Relaxed point defects in Cu2WO4 (P-1)

Each is one defect in a periodic cell, named by the atoms that it adds and removes. Nearby atoms may have rearranged, and its site needn't be the most stable one. Unless it was free, the lattice is the bulk crystal's, which may come from another functional.

One interstitial He atom (Cu16HeO32W8), relaxed in r2SCAN with the lattice free:
57
Lattice="-0.9009 5.4256 7.6762 5.6242 8.2161 0.2125 -16.44 -13.75 -8.0523" pbc="T T T"
Cu -10.813 -5.53 -7.833
O -14.075 -10.399 -5.662
O -8.573 -4.943 -5.663
O -12.445 -6.812 -5.275
Cu -10.335 -4.497 -5.283
He -12.022 -9.148 -5.237
Cu -11.11 -6.773 -4.005
O -16.137 -9.988 -3.36
Cu -6.745 -4.782 -3.333
Cu -12.658 -4.75 -3.312
O -4.609 -1.658 -2.944
O -8.372 -3.551 -2.678
Cu -6.321 -1.128 -2.469
O -4.16 1.396 -2.532
O -13.055 -6.275 -2.32
O -8.133 -0.756 -2.324
O -1.511 2.075 -1.939
W -14.391 -7.311 -1.795
W -9.368 -2.416 -1.82
W -3.469 -2.279 -1.601
W -2.845 1.049 -1.389
O -10.611 -3.436 -1.003
O 0.925 4.896 -0.591
Cu -12.255 -2.835 -0.451
O -9.946 -0.613 -0.541
O -15.072 -6.137 -0.413
Cu -6.417 -2.824 -0.359
O -4.05 -0.487 -0.373
O -8.202 -2.362 -0.168
Cu -5.853 -0.046 -0.065
O -3.521 2.244 0.002
O -7.664 0.38 0.228
Cu -5.31 2.688 0.186
O 3.342 6.01 0.249
Cu 0.526 2.723 0.264
O -12.659 -5.059 0.402
O -1.769 0.512 0.384
O -1.114 3.334 0.833
W -8.861 -1.164 1.227
W -8.256 2.131 1.443
W 2.673 7.22 1.629
W -2.349 2.307 1.654
O -10.195 -2.175 1.797
O -3.596 0.653 2.175
O 1.362 6.165 2.177
O -7.534 -1.508 2.359
Cu -5.39 1.025 2.454
O -3.349 3.441 2.511
O -7.11 1.594 2.826
Cu 0.948 4.634 3.142
Cu -4.846 4.674 3.22
O 4.421 9.896 3.199
Cu -0.57 6.761 3.822
Cu -1.376 4.399 5.136
O 0.75 6.775 5.101
O 2.294 10.241 5.45
O -3.141 4.821 5.512

Zn in place of one Cu atom (Cu23O48W12Zn, charge -1), loosely relaxed in r2SCAN:
84
Lattice="-6.2217 7.9201 -0.0432 -4.7651 -5.0426 -7.5577 -6.5967 -2.7615 7.6151" pbc="T T T"
W -7.234 -2.804 -5.889
O -9.552 0.866 -5.665
Cu -4.227 -3.805 -5.055
O -12.662 1.466 -5.084
O -8.206 -1.633 -5.023
O -6.019 -3.435 -4.597
Cu -9.917 -0.566 -4.524
Cu -11.347 1.481 -3.781
Cu -6.587 -4.354 -3.058
O -4.602 -1.442 -3.067
O -10.532 -1.454 -2.973
Cu -6.961 3.531 -3.007
O -8.761 4.578 -2.663
O -8.436 -3.317 -2.584
O -4.148 1.422 -2.607
Cu -6.332 -0.976 -2.55
Cu -12.222 -0.851 -2.493
O -10.003 1.464 -2.504
O -9.681 -6.299 -2.404
O -8.104 -0.583 -2.151
O -2.242 -0.584 -2.179
O -13.989 -0.42 -2.122
O -7.34 2.096 -1.881
O -13.228 2.228 -1.887
W -9.418 -2.203 -1.67
W -3.519 -2.198 -1.722
W -8.692 1.065 -1.362
W -2.885 1.064 -1.409
W -14.587 1.238 -1.305
O -10.701 -3.264 -0.95
O -4.799 -3.242 -0.986
O -5.123 4.691 -0.955
O -9.918 -0.459 -0.361
O -4.081 -0.487 -0.434
Cu -6.793 5.205 -0.381
Cu -12.334 -2.675 -0.265
Cu -6.465 -2.72 -0.349
O -15.803 -0.297 -0.337
O -8.565 5.663 -0.109
O -8.251 -2.282 -0.009
O -14.086 -2.09 0.02
Cu -11.698 0.018 0.017
Cu -5.856 -0.015 -0.011
O -3.602 2.212 -0.043
O -9.327 2.261 0.045
Cu -11.373 -7.758 0.074
O -8.963 -5.518 0.171
Cu -11.081 2.744 0.301
Cu -5.342 2.711 0.281
O -7.625 0.466 0.409
O -1.81 0.472 0.374
O -13.442 0.571 0.425
Cu -10.787 -5.03 0.487
O -12.596 -4.535 0.852
O -6.948 3.311 0.947
O -12.688 3.403 0.878
W -2.974 -1.063 1.346
W -8.83 -1.07 1.41
W -14.761 -0.908 1.432
W -13.898 2.317 1.691
W -8.204 2.256 1.72
O -4.335 -2.081 1.866
O -10.207 -2.026 2.043
O -3.646 0.555 2.133
O -9.414 0.603 2.188
O -15.267 0.754 2.205
O -7.513 -1.425 2.548
O -13.461 -1.349 2.571
Cu -11.17 1.01 2.575
Cu -5.393 0.966 2.556
O -9.194 3.396 2.592
O -8.545 -4.412 2.698
Zn -10.54 -3.951 2.654
O -7.065 1.585 3.045
O -12.842 1.59 3.067
Cu -10.962 4.524 3.051
Cu -6.203 -1.353 3.843
Cu -12.084 -1.288 3.771
Cu -7.684 0.718 4.595
O -11.579 3.648 4.587
O -9.454 1.822 5.034
Cu -13.298 4.184 4.997
O -8.097 -0.694 5.718
W -10.438 2.969 5.911

Zn in place of one Cu atom (Cu23O48W12Zn, atomic moments summing to 0.9 μB), loosely relaxed in r2SCAN:
84
Lattice="-6.2217 7.9201 -0.0432 -4.7651 -5.0426 -7.5577 -6.5967 -2.7615 7.6151" pbc="T T T"
W -7.119 -2.805 -5.765
O -9.452 0.733 -5.693
O -12.685 1.407 -5.114
Cu -10.436 3.82 -5.04
O -8.058 -1.654 -4.863
O -5.892 -3.558 -4.501
Cu -9.885 -0.627 -4.51
Cu -11.382 1.429 -3.807
O -4.643 -1.335 -3.123
Cu -7.041 3.564 -3.055
Cu -6.575 -4.41 -2.98
O -10.491 -1.531 -2.974
O -8.799 4.672 -2.691
Cu -6.359 -0.883 -2.558
O -8.343 -3.329 -2.481
Cu -12.209 -0.975 -2.536
O -10.066 1.441 -2.51
O -4.142 1.57 -2.51
O -13.979 -0.544 -2.174
O -2.252 -0.483 -2.182
O -8.129 -0.55 -2.113
O -13.208 2.107 -1.891
O -7.42 2.14 -1.92
W -3.539 -2.083 -1.77
W -9.368 -2.201 -1.637
W -14.589 1.109 -1.401
W -8.75 1.105 -1.358
W -2.862 1.167 -1.341
O -4.829 -3.108 -1.025
O -5.186 4.618 -0.983
O -10.638 -3.266 -0.891
O -15.798 -0.409 -0.388
O -9.957 -0.439 -0.35
O -4.086 -0.384 -0.423
Cu -6.848 5.195 -0.408
Cu -12.31 -2.693 -0.344
Cu -6.457 -2.64 -0.297
O -8.609 5.721 -0.142
O -9.033 -5.644 0.042
O -14.074 -2.2 -0.048
Cu -11.729 0.048 0.009
Cu -5.874 0.071 0.006
O -9.387 2.305 0.042
Cu -6.22 7.901 -0.037
O -8.236 -2.199 0.05
O -3.438 2.361 0.064
Cu -10.842 -5.194 0.268
Cu -11.145 2.805 0.324
O -13.497 0.537 0.397
O -7.669 0.518 0.42
O -1.773 0.497 0.41
Cu -5.229 2.797 0.356
O -12.819 3.338 0.864
O -6.923 3.311 0.916
O -12.257 -4.407 1.269
W -14.691 -1.026 1.379
W -8.918 -1.016 1.438
W -2.997 -1.036 1.352
W -14.065 2.274 1.633
W -8.187 2.271 1.686
O -4.38 -2.042 1.854
O -10.282 -2.022 2.004
O -15.284 0.626 2.16
O -9.486 0.648 2.191
O -3.599 0.591 2.184
O -8.909 -4.506 2.499
O -13.373 -1.376 2.532
Cu -5.37 1.017 2.539
O -9.192 3.41 2.55
Zn -10.831 -3.84 2.588
O -7.608 -1.379 2.578
Cu -11.245 1.095 2.587
O -7.077 1.581 3.023
O -12.963 1.658 3.012
Cu -10.965 4.462 2.975
Cu -6.237 -1.365 3.797
Cu -12.094 -1.204 3.855
O -11.617 3.611 4.539
Cu -7.688 0.748 4.6
O -4.878 -1.372 5.029
O -9.536 1.745 4.974
Cu -7.088 -3.697 5.055
O -8.02 -0.631 5.805
W -10.508 2.889 5.863

Zn in place of one Cu atom (Cu23O48W12Zn, charge +1), loosely relaxed in r2SCAN:
84
Lattice="-6.2217 7.9201 -0.0432 -4.7651 -5.0426 -7.5577 -6.5967 -2.7615 7.6151" pbc="T T T"
W -7.062 -2.831 -5.784
O -9.422 0.685 -5.692
Cu -10.483 3.707 -5.034
O -8.027 -1.739 -4.843
O -5.933 -3.599 -4.504
Cu -9.871 -0.663 -4.512
Cu -11.397 1.403 -3.805
O -4.658 -1.338 -3.134
Cu -6.599 -4.417 -2.956
O -10.49 -1.541 -2.972
Cu -7.059 3.585 -3.041
O -8.821 4.674 -2.683
O -8.336 -3.324 -2.461
Cu -12.204 -0.966 -2.547
Cu -6.364 -0.868 -2.546
O -10.078 1.445 -2.517
O -4.127 1.588 -2.492
O -13.974 -0.553 -2.17
O -2.251 -0.477 -2.199
O -8.137 -0.541 -2.113
O -13.206 2.086 -1.875
O -7.428 2.145 -1.923
W -3.557 -2.084 -1.767
W -9.364 -2.19 -1.628
W -14.599 1.095 -1.405
W -8.764 1.118 -1.361
W -2.83 1.155 -1.359
O -4.843 -3.104 -1.02
O -5.174 4.598 -0.984
O -10.629 -3.256 -0.864
Cu -12.288 -2.622 -0.368
O -15.791 -0.43 -0.388
O -9.963 -0.421 -0.351
O -4.08 -0.357 -0.414
Cu -6.844 5.182 -0.421
Cu -6.465 -2.625 -0.289
O -8.603 5.733 -0.163
O -9.06 -5.668 0.03
O -14.06 -2.206 -0.044
Cu -11.733 0.074 0.02
Cu -5.872 0.092 0.01
O -9.396 2.321 0.038
Cu -6.206 7.879 -0.048
O -8.238 -2.174 0.056
O -3.396 2.356 0.109
Cu -10.848 -5.146 0.238
Cu -11.158 2.819 0.33
Cu -5.202 2.814 0.346
O -13.511 0.542 0.412
O -7.672 0.53 0.417
O -1.748 0.498 0.4
O -12.846 3.328 0.869
O -6.909 3.321 0.896
O -12.258 -4.448 1.303
W -2.996 -1.048 1.342
W -14.681 -1.043 1.391
W -8.923 -0.984 1.438
W -14.081 2.252 1.627
W -8.177 2.289 1.67
O -4.366 -2.056 1.85
O -10.296 -1.993 1.991
O -15.316 0.596 2.166
O -3.577 0.6 2.178
O -9.493 0.673 2.192
O -7.923 6.447 2.439
O -8.983 -4.552 2.46
O -13.36 -1.374 2.548
Cu -5.355 1.017 2.534
O -9.173 3.426 2.544
Zn -10.817 -3.755 2.617
O -7.62 -1.364 2.579
Cu -11.251 1.12 2.611
O -7.062 1.588 2.999
O -12.987 1.666 3.019
Cu -10.95 4.453 2.979
Cu -6.235 -1.369 3.78
Cu -12.097 -1.164 3.888
O -11.61 3.598 4.538
Cu -7.691 0.763 4.571
O -4.877 -1.389 5.012
O -9.516 1.745 4.98
Cu -13.304 4.209 5.013
O -8.028 -0.611 5.783
W -10.502 2.882 5.864

Zn in place of one Cu atom (Cu23O48W12Zn, charge +1), relaxed in HSE06:
84
Lattice="-6.2217 7.9201 -0.0432 -4.7651 -5.0426 -7.5577 -6.5967 -2.7615 7.6151" pbc="T T T"
W -7.025 -2.854 -5.786
O -9.417 0.706 -5.7
Cu -10.45 3.709 -4.957
O -7.993 -1.772 -4.86
O -5.93 -3.616 -4.502
Cu -9.853 -0.662 -4.511
Cu -11.401 1.402 -3.798
O -4.649 -1.305 -3.149
O -10.491 -1.528 -2.96
Cu -7.085 3.575 -3.043
Cu -6.615 -4.416 -2.935
O -8.854 4.717 -2.674
Cu -12.234 -0.988 -2.611
Cu -6.392 -0.879 -2.619
O -10.072 1.448 -2.49
O -4.119 1.606 -2.47
O -8.356 -3.29 -2.426
O -13.988 -0.558 -2.155
O -2.271 -0.46 -2.195
O -8.145 -0.54 -2.09
O -13.208 2.053 -1.859
O -7.438 2.114 -1.918
W -3.583 -2.042 -1.772
W -9.385 -2.161 -1.614
W -14.602 1.085 -1.398
W -8.769 1.115 -1.35
W -2.836 1.163 -1.353
O -4.849 -3.056 -1.031
O -5.189 4.636 -0.992
O -10.633 -3.216 -0.852
Cu -12.324 -2.664 -0.356
O -15.786 -0.43 -0.394
O -4.075 -0.339 -0.42
Cu -6.878 5.159 -0.409
Cu -6.479 -2.643 -0.26
O -9.959 -0.422 -0.346
O -8.632 5.761 -0.176
O -14.09 -2.199 -0.051
O -9.044 -5.696 0.037
Cu -11.733 0.069 0.028
Cu -5.873 0.103 0.005
O -9.382 2.303 0.043
Cu -6.205 7.872 -0.043
O -8.256 -2.16 0.064
O -3.363 2.346 0.118
Cu -10.835 -5.133 0.197
Cu -5.173 2.846 0.34
Cu -11.142 2.851 0.311
O -13.516 0.533 0.423
O -7.679 0.526 0.423
O -1.75 0.501 0.401
O -12.854 3.289 0.879
O -6.909 3.287 0.889
O -12.239 -4.484 1.314
W -2.988 -1.037 1.333
W -14.676 -1.051 1.381
W -8.918 -0.982 1.438
W -14.072 2.22 1.625
W -8.156 2.265 1.664
O -4.363 -2.012 1.835
O -10.273 -1.988 1.997
O -15.302 0.58 2.157
O -3.552 0.604 2.168
O -9.482 0.67 2.178
O -8.974 -4.585 2.447
O -7.929 6.446 2.415
O -13.37 -1.403 2.52
O -9.149 3.404 2.518
Zn -10.765 -3.764 2.605
O -7.62 -1.362 2.56
Cu -5.318 1.036 2.606
Cu -11.225 1.138 2.666
O -12.991 1.649 3.007
O -7.056 1.581 2.987
Cu -10.93 4.464 2.969
Cu -6.228 -1.361 3.778
Cu -12.089 -1.195 3.876
O -11.618 3.613 4.538
Cu -7.71 0.764 4.566
Cu -7.118 -3.719 4.985
O -4.865 -1.383 5.031
O -9.548 1.767 4.999
O -8.034 -0.633 5.787
W -10.532 2.905 5.86

Zn in place of one Cu atom (Cu23O48W12Zn, atomic moments summing to 1 μB), loosely relaxed in HSE06:
84
Lattice="-6.2217 7.9201 -0.0432 -4.7651 -5.0426 -7.5577 -6.5967 -2.7615 7.6151" pbc="T T T"
W -7.08 -2.829 -5.756
O -9.445 0.761 -5.702
Cu -10.412 3.806 -4.972
O -8.035 -1.666 -4.906
O -5.867 -3.566 -4.483
Cu -9.855 -0.63 -4.514
Cu -11.384 1.429 -3.808
O -4.634 -1.295 -3.125
Cu -7.069 3.565 -3.051
Cu -6.58 -4.415 -2.973
O -10.495 -1.515 -2.965
O -8.829 4.715 -2.671
Cu -12.235 -0.986 -2.593
Cu -6.394 -0.903 -2.636
O -10.061 1.439 -2.484
O -4.122 1.585 -2.502
O -8.373 -3.301 -2.45
O -13.991 -0.543 -2.156
O -2.266 -0.472 -2.173
O -8.142 -0.551 -2.092
O -13.213 2.079 -1.878
O -7.432 2.111 -1.915
W -3.563 -2.039 -1.769
W -9.396 -2.176 -1.626
W -14.594 1.104 -1.396
W -8.755 1.099 -1.35
W -2.862 1.179 -1.338
O -4.834 -3.058 -1.027
O -5.195 4.654 -0.989
O -10.643 -3.227 -0.881
O -15.794 -0.407 -0.392
O -4.083 -0.36 -0.429
Cu -6.877 5.172 -0.397
Cu -12.343 -2.755 -0.296
Cu -6.476 -2.655 -0.279
O -9.957 -0.437 -0.343
O -8.631 5.749 -0.159
O -14.101 -2.185 -0.053
O -9.021 -5.671 0.044
Cu -11.733 0.047 0.022
Cu -5.874 0.081 0.002
O -9.376 2.286 0.045
Cu -6.226 7.888 -0.034
O -8.258 -2.183 0.051
O -3.416 2.35 0.056
Cu -10.833 -5.195 0.251
Cu -11.13 2.845 0.295
Cu -5.201 2.822 0.346
O -13.506 0.537 0.408
O -7.675 0.515 0.424
O -1.783 0.495 0.408
O -12.829 3.294 0.875
O -6.92 3.275 0.907
O -12.207 -4.425 1.301
W -2.989 -1.028 1.343
W -14.685 -1.028 1.372
W -8.916 -1.017 1.436
W -14.06 2.244 1.632
W -8.166 2.245 1.674
O -4.371 -2.011 1.832
O -10.254 -2.021 2.011
O -15.276 0.614 2.155
O -9.477 0.643 2.178
O -3.575 0.582 2.188
O -7.924 6.43 2.414
O -8.925 -4.547 2.472
O -13.382 -1.389 2.512
O -7.605 -1.38 2.549
O -9.17 3.378 2.522
Zn -10.816 -3.846 2.587
Cu -5.329 1.031 2.616
Cu -11.218 1.112 2.657
O -7.067 1.574 3.005
O -12.969 1.65 3.003
Cu -10.939 4.476 2.971
Cu -6.231 -1.362 3.79
Cu -12.081 -1.226 3.846
O -11.62 3.628 4.542
Cu -7.705 0.746 4.585
Cu -7.12 -3.707 4.991
O -4.867 -1.368 5.044
O -9.559 1.775 4.996
O -8.024 -0.66 5.787
W -10.533 2.915 5.863

Zn in place of one Cu atom (Cu23O48W12Zn, charge -1), loosely relaxed in HSE06:
84
Lattice="-6.2217 7.9201 -0.0432 -4.7651 -5.0426 -7.5577 -6.5967 -2.7615 7.6151" pbc="T T T"
W -7.209 -2.827 -5.893
O -9.542 0.895 -5.674
O -12.672 1.453 -5.105
Cu -4.201 -3.794 -5.004
O -8.19 -1.666 -5.045
O -6.014 -3.446 -4.603
Cu -9.893 -0.569 -4.531
Cu -11.343 1.491 -3.786
Cu -6.609 -4.35 -3.057
O -4.602 -1.419 -3.056
O -10.536 -1.44 -2.965
Cu -6.986 3.532 -3.007
O -8.464 -3.289 -2.556
Cu -6.365 -0.99 -2.619
Cu -12.253 -0.864 -2.555
O -4.14 1.436 -2.589
O -8.79 4.61 -2.649
O -9.998 1.465 -2.479
O -9.671 -6.297 -2.383
O -2.258 -0.58 -2.169
O -8.119 -0.581 -2.133
O -14.003 -0.413 -2.107
O -7.348 2.065 -1.878
O -13.236 2.202 -1.881
W -9.443 -2.177 -1.662
W -3.543 -2.17 -1.722
W -8.695 1.062 -1.358
W -2.889 1.065 -1.405
W -14.592 1.239 -1.296
O -4.805 -3.206 -0.987
O -10.701 -3.23 -0.946
O -5.128 4.724 -0.949
O -9.913 -0.453 -0.361
O -4.076 -0.481 -0.437
Cu -6.818 5.187 -0.37
Cu -6.488 -2.741 -0.334
O -15.8 -0.293 -0.341
Cu -12.355 -2.702 -0.243
O -8.591 5.68 -0.115
O -8.273 -2.263 -0.009
O -14.104 -2.068 0.015
Cu -11.696 0.016 0.023
Cu -5.855 -0.012 -0.011
O -3.586 2.195 -0.043
Cu -11.377 -7.758 0.073
O -9.307 2.239 0.05
O -8.934 -5.535 0.18
Cu -5.323 2.735 0.266
Cu -11.057 2.768 0.282
O -7.628 0.465 0.413
O -1.822 0.463 0.376
O -13.445 0.563 0.426
Cu -10.764 -5.012 0.479
O -12.595 -4.573 0.85
O -6.95 3.281 0.941
O -12.687 3.358 0.881
W -2.971 -1.061 1.341
W -8.817 -1.064 1.406
W -14.754 -0.907 1.427
W -8.18 2.231 1.714
W -13.88 2.29 1.694
O -4.333 -2.057 1.856
O -10.178 -1.993 2.044
O -3.637 0.549 2.119
O -9.393 0.601 2.178
O -15.248 0.749 2.193
O -13.467 -1.362 2.549
O -7.506 -1.429 2.521
Cu -11.132 1.021 2.641
Cu -5.362 0.99 2.62
O -9.169 3.364 2.569
O -8.528 -4.438 2.685
Zn -10.529 -3.947 2.65
O -7.062 1.579 3.039
Cu -10.946 4.517 3.041
O -12.834 1.57 3.053
Cu -6.202 -1.352 3.847
Cu -12.081 -1.306 3.766
Cu -7.704 0.723 4.601
O -11.582 3.66 4.592
Cu -13.33 4.167 4.933
O -9.477 1.856 5.064
O -8.101 -0.721 5.72
W -10.464 2.995 5.92
